Relaxed point defects in HfZrO4 (P21/c)

Each is one defect in a periodic cell, named by the atoms that it adds and removes. Nearby atoms may have rearranged, and its site needn't be the most stable one. Unless it was free, the lattice is the bulk crystal's, which may come from another functional.

One interstitial O atom (Hf12O49Zr12), relaxed in r2SCAN with the lattice free:
73
Lattice="0.003 -9.7156 -0.0018 8.0836 4.8543 -5.3837 25.6017 9.7066 -5.3681" pbc="T T T"
O 27.919 5.797 -8.911
O 27.931 10.615 -8.879
O 25.015 11.181 -8.887
O 30.853 11.175 -8.888
O 25.006 6.37 -8.839
Hf 26.705 2.378 -8.056
Zr 23.788 4.838 -8.065
Zr 29.63 4.836 -8.055
Hf 20.865 7.271 -8.061
Zr 29.624 9.683 -8.065
Hf 26.699 7.28 -8.048
Zr 23.785 9.713 -8.045
O 28.384 3.344 -7.27
O 22.544 3.351 -7.268
O 22.544 8.208 -7.25
O 19.626 3.85 -7.224
O 25.478 3.877 -7.241
O 28.39 8.197 -7.23
O 19.624 8.755 -7.22
O 25.479 8.751 -7.202
O 18.5 1.453 -6.446
O 12.214 0.908 -6.186
O 23.942 0.933 -6.18
O 21.084 1.394 -6.223
O 15.088 1.503 -6.196
O 12.247 5.795 -6.221
O 18.066 5.76 -6.189
O 23.905 5.766 -6.176
O 15.141 6.314 -6.197
O 20.968 6.314 -6.202
O 26.812 6.314 -6.191
O 17.605 0.412 -5.901
Hf 8.071 -4.869 -5.369
Zr 11.01 -2.434 -5.392
Hf 13.911 -0.014 -5.374
Hf 19.766 -0.032 -5.353
Zr 10.986 2.403 -5.371
Zr 22.674 2.416 -5.379
Hf 19.74 4.834 -5.369
Hf 25.592 4.822 -5.373
Hf 13.893 4.854 -5.379
Zr 16.856 7.277 -5.396
Zr 22.672 7.26 -5.373
Zr 16.783 2.458 -5.342
O 9.759 -0.956 -4.568
O 15.613 -0.937 -4.582
O 21.418 -0.946 -4.568
O 15.578 3.903 -4.555
O 21.417 3.887 -4.567
O 18.593 -1.588 -4.53
O 6.854 -1.497 -4.548
O 12.697 -1.488 -4.531
O 6.829 3.371 -4.541
O 12.67 3.37 -4.539
O 18.484 3.404 -4.497
O 9.747 3.905 -4.54
O 11.16 -3.436 -3.586
O 8.185 -3.919 -3.486
O 14.028 -3.923 -3.523
O 5.26 -3.377 -3.503
O 8.159 0.912 -3.531
O 14.011 0.942 -3.513
O 11.104 1.473 -3.486
Zr 9.867 -4.878 -2.701
Hf 12.784 -2.472 -2.681
Hf 6.932 -2.434 -2.68
Zr 9.855 -0.021 -2.685
Hf 6.939 2.391 -2.685
O 5.718 -5.824 -1.856
O 8.587 -1.478 -1.859
O 5.71 -0.961 -1.854
O 8.642 3.259 -1.94
O 1.232 -8.261 -0.81

One interstitial Mg atom (Hf12MgO48Zr12), relaxed in r2SCAN with the lattice free:
73
Lattice="-0.0021 -9.6953 -0.0033 8.1759 -4.8475 -5.4451 -6.8844 9.699 16.2371" pbc="T T T"
O 6.909 -11.111 -4.59
O 6.948 -6.316 -4.607
Hf 7.016 -12.114 -2.753
Hf 7.017 -7.266 -2.752
O 5.79 -10.676 -1.876
O 5.715 -5.809 -1.939
O 4.174 -8.748 -0.912
O 4.212 -3.864 -0.843
Hf 5.828 -9.674 -0.067
Zr 2.94 -7.273 -0.064
Hf 5.866 -4.86 -0.086
Hf -0.007 -4.825 0.028
Zr 2.919 -2.413 0.006
Hf 0.031 -0.011 0.009
O 4.617 -6.288 0.798
O 1.647 -5.821 0.785
O 4.611 -1.443 0.799
O 1.685 -0.938 0.854
O 0.067 -8.705 1.815
O 3.107 -3.447 1.843
O 3.055 -8.188 1.85
O 0.144 -3.877 1.881
Hf 4.761 -2.433 2.606
Zr 1.829 -4.927 2.67
Zr 1.753 0.097 2.732
O 3.43 -1.022 3.428
O 0.528 -6.346 3.517
O 0.468 -1.391 3.546
O 3.469 -5.925 3.722
O 1.841 -3.84 4.487
O -1.089 -3.37 4.549
O -1.05 1.425 4.532
O 2.119 1.075 4.648
Mg 3.574 -7.265 5.365
Hf 3.492 -4.537 5.434
Zr 0.568 -2.42 5.385
Zr 0.543 2.422 5.419
O -0.674 -5.799 6.206
O 2.344 -1.527 6.201
O -0.642 -0.951 6.222
O 2.254 -6.195 6.265
O -2.19 -3.863 7.238
O -2.182 0.975 7.231
O 0.758 -3.385 7.26
O 0.756 1.468 7.272
Hf -3.403 -2.417 8.041
Zr -0.514 -4.841 8.088
Hf 2.39 -2.401 8.128
Zr -0.513 0.007 8.09
Hf 2.378 2.431 8.138
O -1.782 -1.454 8.907
O 1.157 -0.961 8.948
O -1.784 3.399 8.919
O 1.165 3.877 8.941
O -3.281 -3.486 9.911
O -0.354 -3.882 9.97
O -0.383 0.965 9.957
O -3.369 1.541 9.978
Hf -4.517 4.55 10.745
Zr -1.569 -2.409 10.76
Zr -1.593 2.434 10.794
O -3.144 -1.061 11.531
O -2.866 3.853 11.692
O -4.494 5.938 12.457
O -1.494 1.404 12.633
O -1.553 6.36 12.662
O -4.455 1.035 12.751
Zr -2.778 -0.083 13.447
Zr -2.854 4.941 13.509
O -4.083 -1.493 14.325
O -4.133 3.46 14.336
O -5.636 1.456 15.38
O -5.643 6.302 15.381

One interstitial Zn atom (Hf12O48ZnZr12, net moment 1.4 μB), relaxed in r2SCAN with the lattice free:
73
Lattice="-0.0011 -9.7423 -0.0002 8.1453 -4.8703 -5.4228 -6.8239 9.7419 16.2247" pbc="T T T"
O 6.927 -11.25 -4.554
Hf 6.83 -12.207 -2.672
Hf 6.967 -7.314 -2.74
O 5.724 -10.724 -1.876
O 5.759 -5.856 -1.89
O 4.226 -8.8 -0.873
O 4.203 -3.949 -0.859
O 1.27 -8.253 -0.832
Zr 3.082 -7.276 -0.184
Hf 5.868 -4.88 -0.034
Zr 2.961 -2.433 -0.044
O 1.64 -1.005 0.662
O 4.661 -6.359 0.819
O 4.654 -1.48 0.805
O 1.706 -5.872 0.859
O 3.065 -8.324 1.805
O 0.081 -3.901 1.81
O 0.096 -8.768 1.854
O 3.069 -3.374 1.867
Zn 1.426 -7.364 2.114
Zr 1.919 -0.295 2.649
Zr 1.767 -4.639 2.744
O 0.512 -6.353 3.473
O 3.405 -5.867 3.473
O 0.571 -1.591 3.478
O 3.634 -1.021 3.606
O -1.032 -3.424 4.539
O 1.908 0.941 4.498
O 1.948 -3.904 4.624
O -1.042 1.454 4.559
Hf -2.248 -4.886 5.409
Zr 0.627 -2.43 5.431
Hf 3.55 0.026 5.386
Zr 0.686 2.372 5.405
O 2.366 -6.381 6.217
O -0.581 -5.835 6.184
O 2.322 -1.46 6.241
O -0.594 -0.951 6.204
O -2.155 0.944 7.235
O -2.18 -3.935 7.26
O 0.764 -3.411 7.267
O 0.781 1.473 7.285
Zr -0.463 -4.918 8.086
Hf -3.406 -2.452 8.107
Hf 2.424 -2.48 8.079
Zr -0.48 0.003 8.101
Hf -3.357 2.419 8.087
O -1.762 -1.481 8.886
O 1.195 -1.003 8.933
O -1.681 3.331 8.899
O 1.231 3.903 8.927
O -0.366 -3.923 9.939
O -3.278 1.407 9.93
O -3.321 -3.379 9.966
O -0.342 0.917 9.995
Hf 1.315 -4.864 10.788
Zr -1.585 -2.435 10.75
Hf -4.527 -0.064 10.775
Hf 1.317 -0.028 10.773
Zr -1.636 2.425 10.802
O -2.85 -0.961 11.607
O 0.059 3.414 11.639
O -2.882 3.909 11.594
O -4.461 0.932 12.639
O -1.533 6.339 12.649
O -1.503 1.469 12.678
O -4.441 5.83 12.68
Zr -2.783 -0.012 13.468
Zr -2.768 4.86 13.457
Hf -5.682 7.291 13.526
O -4.021 3.373 14.24
O -3.996 -1.507 14.296
O -5.556 6.282 15.36

One interstitial B atom (BHf12O48Zr12, net moment 1 μB), relaxed in r2SCAN with the lattice free:
73
Lattice="0.0038 -9.6227 -0.0307 8.2196 4.7912 -5.3464 26.037 9.596 -5.3064" pbc="T T T"
O 32.955 8.136 -9.864
O 31.304 6.239 -8.88
O 28.441 5.668 -8.833
O 28.429 10.587 -8.774
O 25.497 11.063 -8.793
Hf 27.135 2.441 -7.988
Zr 24.235 4.844 -8.042
Hf 27.2 7.117 -8.029
Zr 24.241 9.569 -7.96
O 22.918 3.339 -7.261
O 28.841 3.33 -7.17
O 25.907 3.844 -7.165
O 22.946 8.13 -7.192
O 28.829 8.105 -7.177
O 25.94 8.617 -7.235
O 19.99 8.597 -7.142
O 19.985 3.528 -6.927
O 12.455 0.898 -6.153
O 24.388 0.926 -6.165
O 15.363 1.344 -6.244
O 21.505 1.326 -6.217
O 27.323 1.422 -6.179
O 15.436 6.213 -6.176
O 21.424 6.232 -6.185
O 27.297 6.189 -6.178
O 18.818 1.324 -6.134
B 19.039 2.794 -6.116
O 18.439 5.706 -6.11
O 24.366 5.723 -6.134
O 12.489 5.757 -6.133
Zr 16.952 2.45 -5.467
Zr 11.176 -2.428 -5.352
Zr 17.117 -2.431 -5.352
Hf 20.223 -0.097 -5.364
Zr 23.074 2.424 -5.392
Hf 14.159 4.743 -5.385
Hf 8.219 -0.027 -5.296
Hf 14.138 -0.047 -5.341
Zr 11.128 2.317 -5.275
Zr 23.146 7.199 -5.32
Hf 20.197 5.005 -5.232
O 19.078 3.226 -4.667
O 12.871 -1.458 -4.487
O 18.821 -1.438 -4.55
O 9.876 -1.024 -4.469
O 15.842 -0.983 -4.533
O 21.829 -1.021 -4.502
O 6.99 3.329 -4.54
O 12.867 3.331 -4.523
O 9.921 3.839 -4.534
O 15.857 3.879 -4.525
O 21.818 3.917 -4.525
O 14.312 -3.914 -3.559
O 8.26 -3.841 -3.612
O 11.358 -3.362 -3.49
O 8.39 0.973 -3.498
O 14.314 0.966 -3.521
O 5.42 1.438 -3.474
O 17.276 1.458 -3.537
O 11.359 1.356 -3.432
Zr 4.1 -4.83 -2.667
Zr 10.029 -4.757 -2.66
Hf 6.961 -2.514 -2.744
Hf 13.137 -2.529 -2.747
Hf 7.095 2.388 -2.668
Hf 12.99 2.398 -2.696
Zr 4.102 -0.047 -2.629
Zr 9.922 -0.225 -2.499
O 5.806 -5.794 -1.863
O 8.257 -1.235 -1.927
O 8.759 -6.219 -1.831
O 5.653 -1.061 -1.82
Hf 0.056 -0.013 -0.011

One interstitial P atom (Hf12O48PZr12, net moment 1 μB), relaxed in r2SCAN with the lattice free:
73
Lattice="0.0416 9.6211 -0.0266 -8.1394 4.7616 5.4284 -6.7873 9.5482 16.2668" pbc="T T T"
O -1.268 3.348 0.85
O -1.192 8.153 0.815
O -2.794 11.09 1.872
Hf -1.178 2.394 2.721
Zr -4.026 9.575 2.711
O -2.332 8.618 3.504
O -5.303 3.278 3.599
O -2.349 3.823 3.65
O -3.791 5.912 4.299
O -6.824 6.184 4.605
O -3.876 10.535 4.602
Zr -5.132 7.178 5.393
Zr -5.355 11.793 5.422
O -6.4 8.764 6.015
O -3.413 8.104 6.217
O -6.547 13.289 6.251
O -3.657 13.186 6.378
P -4.439 4.986 6.864
O -8.08 5.713 7.257
O -7.926 10.453 7.288
O -4.997 10.937 7.268
O -5.441 6.961 7.55
Zr -6.172 9.233 8.028
Hf -9.177 11.914 8.059
Zr -6.456 14.478 8.231
O -7.569 12.916 8.945
O -7.596 8.067 8.961
O -4.409 8.745 9.024
O -4.691 13.258 9.098
O -6.177 10.446 9.924
O -9.075 15.758 9.939
O -9.065 11.04 9.965
O -6.154 15.31 10.079
Hf -10.339 9.788 10.796
Zr -7.314 11.933 10.805
Hf -10.324 14.311 10.802
Hf -4.552 9.594 10.882
Zr -7.484 16.775 10.857
O -8.811 8.597 11.627
O -8.643 13.406 11.639
O -5.808 8.13 11.665
O -5.702 12.9 11.721
O -10.009 10.666 12.705
O -7.224 10.942 12.67
O -10.255 15.312 12.66
O -7.298 15.85 12.719
Zr -8.567 9.495 13.537
Hf -11.491 11.955 13.537
Zr -8.549 14.327 13.514
Hf -11.561 16.593 13.684
O -9.867 17.682 14.317
O -9.828 12.899 14.391
O -6.916 13.353 14.401
O -6.821 18.217 14.363
O -8.463 10.445 15.425
O -11.403 10.926 15.361
O -8.436 15.317 15.363
O -11.365 15.79 15.5
Zr -9.734 11.904 16.239
Zr -9.642 16.772 16.25
Hf -6.841 14.349 16.272
Hf -12.593 19.106 16.25
O -11.015 13.338 17.065
O -10.908 18.215 17.088
O -9.472 15.716 18.042
O -12.488 20.099 18.101
O -12.486 15.26 18.174
Zr -10.803 14.26 18.942
Hf -13.712 21.556 18.904
Hf -13.769 16.699 19.004
O -12.103 17.693 19.777
O -13.726 20.558 20.748
Hf -14.896 14.292 21.669

One interstitial N atom (Hf12NO48Zr12, net moment 1 μB), relaxed in r2SCAN with the lattice free:
73
Lattice="0.015 -9.7238 -0.0217 8.0964 4.8374 -5.358 25.6654 9.6722 -5.3081" pbc="T T T"
O 29.716 3.845 -9.845
O 28.071 5.75 -8.859
O 25.134 6.302 -8.816
O 28.055 10.651 -8.826
O 25.12 11.192 -8.821
Hf 20.943 2.384 -8.016
Hf 26.827 2.379 -8.026
Zr 23.91 4.779 -8.033
Hf 20.963 7.226 -8.018
Hf 26.815 7.248 -8.018
Zr 23.871 9.719 -7.988
O 22.638 3.328 -7.22
O 28.503 3.323 -7.204
O 19.714 3.857 -7.17
O 25.592 3.851 -7.185
O 22.618 8.209 -7.196
O 19.702 8.691 -7.165
O 25.553 8.718 -7.153
O 17.294 0.575 -6.187
O 21.157 1.391 -6.177
O 26.93 1.437 -6.16
O 12.278 5.788 -6.165
O 12.247 0.88 -6.141
O 24.028 0.919 -6.13
N 18.465 1.249 -6.121
O 14.995 1.606 -6.125
O 24.017 5.735 -6.15
O 18.142 5.762 -6.14
O 15.196 6.325 -6.149
O 21.065 6.314 -6.142
Hf 8.115 -4.866 -5.377
Zr 11.055 -2.441 -5.372
Hf 8.139 -0.03 -5.367
Zr 11.041 2.396 -5.358
Zr 16.914 7.278 -5.368
Hf 20.023 -0.134 -5.333
Hf 13.973 -0.008 -5.339
Zr 22.776 2.422 -5.323
Zr 16.822 2.468 -5.287
Hf 19.813 4.828 -5.313
Hf 13.949 4.855 -5.34
Zr 22.811 7.211 -5.347
O 15.661 -0.956 -4.572
O 9.804 3.912 -4.565
O 6.893 -1.487 -4.541
O 12.735 -1.489 -4.509
O 18.625 -1.478 -4.537
O 9.814 -0.958 -4.547
O 6.903 3.352 -4.534
O 12.726 3.366 -4.511
O 21.5 3.881 -4.52
O 15.635 3.956 -4.503
O 18.543 3.47 -4.412
O 8.236 -3.934 -3.498
O 14.083 -3.912 -3.499
O 5.312 -3.358 -3.488
O 11.187 -3.41 -3.51
O 8.21 0.897 -3.505
O 14.101 0.922 -3.462
O 5.314 1.469 -3.512
O 11.168 1.47 -3.468
Zr 9.97 -4.941 -2.739
Zr 4.09 -4.844 -2.656
Hf 6.995 -2.441 -2.666
Zr 4.073 -0.002 -2.685
Zr 9.915 -0.015 -2.658
Hf 6.987 2.4 -2.671
O 8.731 3.21 -1.956
O 2.835 -1.504 -1.879
O 8.678 -1.514 -1.852
O 5.774 -0.905 -1.868
O 5.805 -5.802 -1.849
O 1.251 -3.377 -0.831

One interstitial Al atom (AlHf12O48Zr12), relaxed in r2SCAN with the lattice free:
73
Lattice="0.0148 9.8377 -0.016 -8.0328 4.8983 5.3525 -6.6704 9.802 16.0996" pbc="T T T"
O -1.108 8.271 0.793
O -2.847 6.473 1.929
Hf -1.121 7.356 2.648
Hf -1.157 2.495 2.651
Zr -4.197 5.1 2.831
O -2.347 3.977 3.429
O -2.328 8.875 3.449
O -3.823 10.829 4.555
O -3.897 5.594 4.987
Zr -5.077 7.365 5.173
Zr -5.158 12.176 5.324
O -3.358 8.289 6.114
O -6.332 8.88 6.143
O -3.377 13.21 6.191
O -6.031 13.984 6.254
Al -4.193 4.879 6.79
O -8.049 5.837 7.166
O -7.954 10.753 7.182
O -5.018 11.331 7.234
O -5.028 6.397 7.27
Zr -6.276 9.812 8.007
Zr -6.537 14.836 8.202
O -4.478 13.954 8.547
O -7.485 8.301 8.845
O -4.551 8.863 8.799
O -7.468 13.194 8.838
O -8.989 16.197 9.829
O -6.131 10.729 9.899
O -9.018 11.315 9.889
O -6.085 15.65 10.002
Hf -9.981 9.71 10.538
Hf -10.201 14.685 10.659
Zr -7.337 17.179 10.719
Zr -7.248 12.239 10.783
O -5.647 8.274 11.508
O -5.551 13.198 11.465
O -8.509 13.804 11.472
O -8.505 8.852 11.601
O -10.443 10.556 12.536
O -10.143 15.642 12.54
O -7.315 11.358 12.637
O -7.228 16.258 12.604
Hf -11.347 12.378 13.361
Zr -8.378 14.699 13.369
Hf -11.322 17.027 13.417
Hf -5.539 17.212 13.359
Zr -8.534 9.864 13.487
O -9.644 13.169 14.146
O -6.757 13.768 14.194
O -9.705 18.097 14.206
O -6.801 18.705 14.168
O -11.243 11.321 15.197
O -8.354 15.627 15.277
O -11.278 16.221 15.276
O -8.353 10.698 15.371
Hf -12.369 19.62 16.003
Zr -9.617 12.322 16.112
Hf -12.449 14.645 16.064
Zr -9.517 17.159 16.08
O -7.866 13.209 16.889
O -10.794 13.807 16.912
O -10.732 18.711 16.875
O -12.562 15.596 17.833
O -12.357 20.644 17.804
O -9.48 21.219 17.954
Zr -10.697 19.703 18.739
Hf -13.446 17.134 18.787
O -11.969 13.231 19.624
O -12.025 18.423 19.587
O -13.506 21.136 20.596
O -13.602 16.27 20.687
Hf -14.659 14.7 21.394
Hf -14.674 19.554 21.408

One interstitial H atom (HHf12O48Zr12), relaxed in r2SCAN with the lattice free:
73
Lattice="-0.0178 -9.6716 0.0123 8.126 -4.8142 -5.4134 -6.7932 9.6388 16.2103" pbc="T T T"
O 6.854 -6.255 -4.555
O 5.307 -8.194 -3.53
O 5.33 -3.343 -3.544
Hf 6.982 -11.993 -2.812
Hf 6.961 -7.236 -2.707
O 5.727 -10.661 -1.842
O 5.714 -5.799 -1.833
O 4.163 -8.714 -0.828
O 4.195 -3.856 -0.83
Hf 5.832 -9.65 -0.007
Zr 2.851 -7.284 -0.014
Zr 2.936 -2.388 -0.011
Hf 5.713 -4.913 0.072
O 1.63 -5.792 0.823
O 4.598 -1.423 0.841
O 1.643 -0.949 0.798
O 4.537 -6.305 0.864
O 0.095 -8.692 1.869
O 3.033 -8.221 1.872
O 0.095 -3.856 1.851
O 3.052 -3.362 1.867
Hf 4.686 -7.275 2.719
Zr 1.784 -4.818 2.687
Hf 4.724 -2.394 2.688
Zr 1.829 -0.024 2.662
O 0.491 -6.286 3.528
O 0.467 -1.39 3.548
O 3.445 -5.807 3.55
O 3.47 -0.969 3.551
H -0.415 0.483 4.135
O -0.923 1.25 4.469
O 1.904 -3.877 4.573
O -1.041 -3.399 4.551
O 1.905 0.963 4.553
Zr 0.757 -7.159 5.415
Zr 0.627 -2.427 5.406
Hf 3.558 0.001 5.41
O -0.635 -5.826 6.208
O 2.315 -1.447 6.236
O -0.653 -0.966 6.214
O 2.36 -6.267 6.268
O -2.171 0.969 7.235
O 0.79 1.476 7.247
O -2.176 -3.882 7.26
O 0.772 -3.38 7.276
Zr -0.49 -4.851 8.102
Hf 2.443 -2.411 8.085
Zr -0.475 0.001 8.081
O -1.766 -1.474 8.912
O 1.201 -0.955 8.93
O -1.738 3.36 8.917
O 1.203 3.857 8.947
O -3.293 1.443 9.948
O -0.378 -3.897 9.974
O -3.328 -3.404 9.973
O -0.349 0.953 9.964
Zr -1.653 -2.437 10.782
Hf -4.524 0.019 10.792
Hf 1.325 0.022 10.777
Zr -1.609 2.412 10.8
Hf 1.295 4.829 10.8
O 0.059 -1.448 11.609
O -2.879 -0.958 11.619
O -2.884 3.872 11.62
O -4.428 0.955 12.658
O -4.429 5.779 12.667
Zr -2.759 -0.02 13.502
Zr -2.73 4.817 13.492
Hf -5.672 7.219 13.534
O -4.018 -1.487 14.329
O -4.015 3.348 14.335
O -5.601 1.423 15.353
O -5.548 6.264 15.368

One interstitial F atom (FHf12O48Zr12, net moment 1 μB), relaxed in r2SCAN with the lattice free:
73
Lattice="0.0127 -9.7093 0.0148 8.0631 4.8524 -5.3885 25.5552 9.6839 -5.3625" pbc="T T T"
O 32.406 8.208 -9.937
O 32.392 13.024 -9.938
O 27.899 5.779 -8.878
O 24.999 6.313 -8.868
O 27.868 10.607 -8.921
O 24.994 11.165 -8.908
O 30.817 11.155 -8.895
Hf 26.682 2.395 -8.062
Zr 23.748 4.808 -8.112
Zr 29.596 4.817 -8.071
Hf 26.673 7.291 -8.088
Zr 23.753 9.689 -8.072
Zr 29.571 9.675 -8.062
O 22.533 3.327 -7.252
O 28.412 3.253 -7.306
O 19.592 3.845 -7.263
O 25.442 3.879 -7.238
O 22.506 8.21 -7.245
O 28.357 8.182 -7.237
O 19.609 8.716 -7.208
O 25.454 8.762 -7.246
O 16.566 3.485 -7.092
O 12.2 0.911 -6.207
O 18.039 0.932 -6.22
O 23.874 0.901 -6.158
O 15.101 1.448 -6.235
O 20.949 1.45 -6.201
O 26.768 1.477 -6.172
O 12.212 5.804 -6.214
O 18.056 5.759 -6.239
O 23.846 5.782 -6.23
O 15.115 6.295 -6.232
O 20.948 6.289 -6.227
O 26.691 6.393 -6.217
Zr 10.99 -2.446 -5.385
Hf 13.883 -0.021 -5.4
Hf 19.699 -0.006 -5.365
Zr 10.945 2.383 -5.378
Zr 16.772 2.399 -5.366
Zr 22.638 2.388 -5.359
Hf 13.886 4.82 -5.39
Hf 19.728 4.812 -5.397
Hf 25.461 4.887 -5.416
Zr 16.808 7.241 -5.403
Zr 22.606 7.27 -5.372
Hf 25.537 9.674 -5.36
O 10.039 -0.411 -5.067
O 15.568 -0.965 -4.596
O 21.4 -0.946 -4.572
O 12.639 3.36 -4.56
O 18.482 3.358 -4.563
O 9.726 3.899 -4.601
O 21.396 3.885 -4.563
O 12.65 -1.483 -4.528
O 18.492 -1.493 -4.53
O 15.517 3.858 -4.517
F 9.491 -1.877 -3.813
O 8.139 -3.989 -3.475
O 14.054 -3.902 -3.531
O 11.256 -3.554 -3.548
O 5.283 -3.359 -3.495
O 8.159 0.88 -3.535
O 14.002 0.933 -3.536
O 11.077 1.519 -3.453
Zr 9.895 -4.897 -2.701
Hf 12.794 -2.482 -2.689
Hf 6.986 -2.411 -2.696
Zr 9.869 -0.024 -2.699
Hf 6.943 2.398 -2.703
Hf 12.782 2.421 -2.693
O 5.729 -5.835 -1.862
O 5.691 -0.969 -1.87
O 8.64 3.303 -1.903
